Relaxed structures: Fm-3m Co2FeGa(110) on Im-3m W(110)

2 cells of Co2FeGa(110) on 6 of W(110), with [001] along [1-1-1]; the film is strained by −3.2% and −3.2% in the plane and +3.5% along its normal. The learned potential PET-MAD placed the film on the substrate, for up to three pairs of terminations. DFT then relaxed up to 6 Å on each side of the interface, with the rest of the substrate held and the rest of the film rigid, and the same atoms of each slab alone.

The interface (24 Co, 12 Fe, 12 Ga and 36 W atoms), relaxed in r2SCAN+rVV10:
84
Lattice="-5.4713 0 0 0 -7.7376 0 0 0 38.4" pbc="T T F"
W -4.559 -6.445 7.376
W -1.823 -6.445 7.376
W -5.47 -3.866 7.376
W -2.735 -3.866 7.376
W -3.647 -1.287 7.376
W -0.911 -1.287 7.376
W -5.47 -7.736 9.527
W -2.734 -7.736 9.527
W -3.646 -5.157 9.527
W -0.911 -5.157 9.527
W -4.558 -2.578 9.527
W -1.823 -2.578 9.527
W -4.559 -6.448 11.755
W -1.824 -6.448 11.755
W -2.736 -3.869 11.755
W 0 -3.869 11.755
W -3.647 -1.29 11.755
W -0.912 -1.29 11.755
W -3.646 -5.159 13.992
W -0.91 -5.159 13.99
W -4.561 -2.579 13.992
W -1.825 -2.579 13.99
W -2.735 -0.001 13.986
W -0.001 0.001 13.986
W -4.565 -6.446 16.219
W -1.829 -6.447 16.222
W -2.735 -3.87 16.225
W -0.001 -3.868 16.225
W -3.642 -1.292 16.219
W -0.906 -1.291 16.223
W -3.711 -5.187 18.45
W -0.992 -5.197 18.446
W -4.496 -2.551 18.45
W -1.744 -2.541 18.447
W -0.005 -7.735 18.45
W -2.731 -0.003 18.45
Co -2.656 -5.812 20.64
Co -0.08 -1.927 20.64
Co -5.438 -5.811 20.653
Fe -1.368 -3.87 20.736
Co -2.77 -1.928 20.653
Fe -1.368 -0.001 20.738
Ga -4.104 -3.87 20.762
Ga -4.104 0 20.782
Ga -1.354 -5.806 22.745
Ga -1.382 -1.934 22.745
Co -2.735 -7.736 22.777
Fe -4.09 -5.804 22.754
Co -2.735 -3.871 22.759
Co -0.001 -3.869 22.759
Fe -4.118 -1.935 22.754
Co -0.001 -0.004 22.777
Co -5.471 -5.803 24.791
Co -2.731 -5.803 24.792
Ga -4.104 -3.869 24.803
Fe -1.368 -3.87 24.802
Co -2.737 -1.936 24.791
Co -0.005 -1.935 24.792
Ga -4.104 0 24.809
Fe -1.368 -0.001 24.809
Fe -4.104 -5.805 26.836
Ga -1.368 -5.805 26.836
Co -2.736 -3.871 26.836
Co 0 -3.871 26.836
Fe -4.104 -1.937 26.836
Ga -1.368 -1.937 26.836
Co -2.736 -0.002 26.836
Co 0 -0.002 26.836
Co -2.736 -5.805 28.905
Co 0 -5.805 28.905
Ga -4.104 -3.871 28.905
Fe -1.368 -3.871 28.905
Co -2.736 -1.937 28.905
Co 0 -1.937 28.905
Ga -4.104 -0.002 28.905
Fe -1.368 -0.002 28.905
Fe -4.104 -5.805 30.974
Ga -1.368 -5.805 30.974
Co -2.736 -3.871 30.974
Co 0 -3.871 30.974
Fe -4.104 -1.937 30.974
Ga -1.368 -1.937 30.974
Co -2.736 -0.002 30.974
Co 0 -0.002 30.974

The strained slab of Fm-3m Co2FeGa(110) alone (24 Co, 12 Fe and 12 Ga atoms), relaxed in r2SCAN+rVV10:
48
Lattice="-5.4713 0 0 0 -7.7376 0 0 0 24" pbc="T T F"
Ga -4.104 -3.869 6.749
Ga -4.104 0 6.749
Co -5.463 -5.804 6.969
Co -2.746 -5.804 6.969
Fe -1.368 -3.869 6.971
Co -5.463 -1.935 6.969
Co -2.746 -1.935 6.969
Fe -1.368 0 6.971
Co -5.459 -3.869 8.929
Co -2.749 -3.869 8.929
Co -5.459 0 8.929
Co -2.749 0 8.929
Fe -4.104 -5.804 8.972
Ga -1.368 -5.804 8.999
Fe -4.104 -1.935 8.972
Ga -1.368 -1.935 8.999
Co -5.469 -5.804 11.006
Co -2.739 -5.804 11.006
Ga -4.104 -3.869 10.994
Fe -1.368 -3.869 10.994
Co -5.469 -1.935 11.006
Co -2.739 -1.935 11.006
Ga -4.104 0 10.994
Fe -1.368 0 10.994
Fe -4.104 -5.804 13.035
Ga -1.369 -5.804 13.035
Co -2.736 -3.869 13.035
Co -0.001 -3.869 13.035
Fe -4.104 -1.935 13.035
Ga -1.369 -1.935 13.035
Co -2.736 0 13.035
Co -0.001 0 13.035
Co -2.736 -5.804 15.104
Co -0.001 -5.804 15.104
Ga -4.104 -3.869 15.104
Fe -1.369 -3.869 15.104
Co -2.736 -1.935 15.104
Co -0.001 -1.935 15.104
Ga -4.104 0 15.104
Fe -1.369 0 15.104
Fe -4.104 -5.804 17.173
Ga -1.369 -5.804 17.173
Co -2.736 -3.869 17.173
Co -0.001 -3.869 17.173
Fe -4.104 -1.935 17.173
Ga -1.369 -1.935 17.173
Co -2.736 0 17.173
Co -0.001 0 17.173
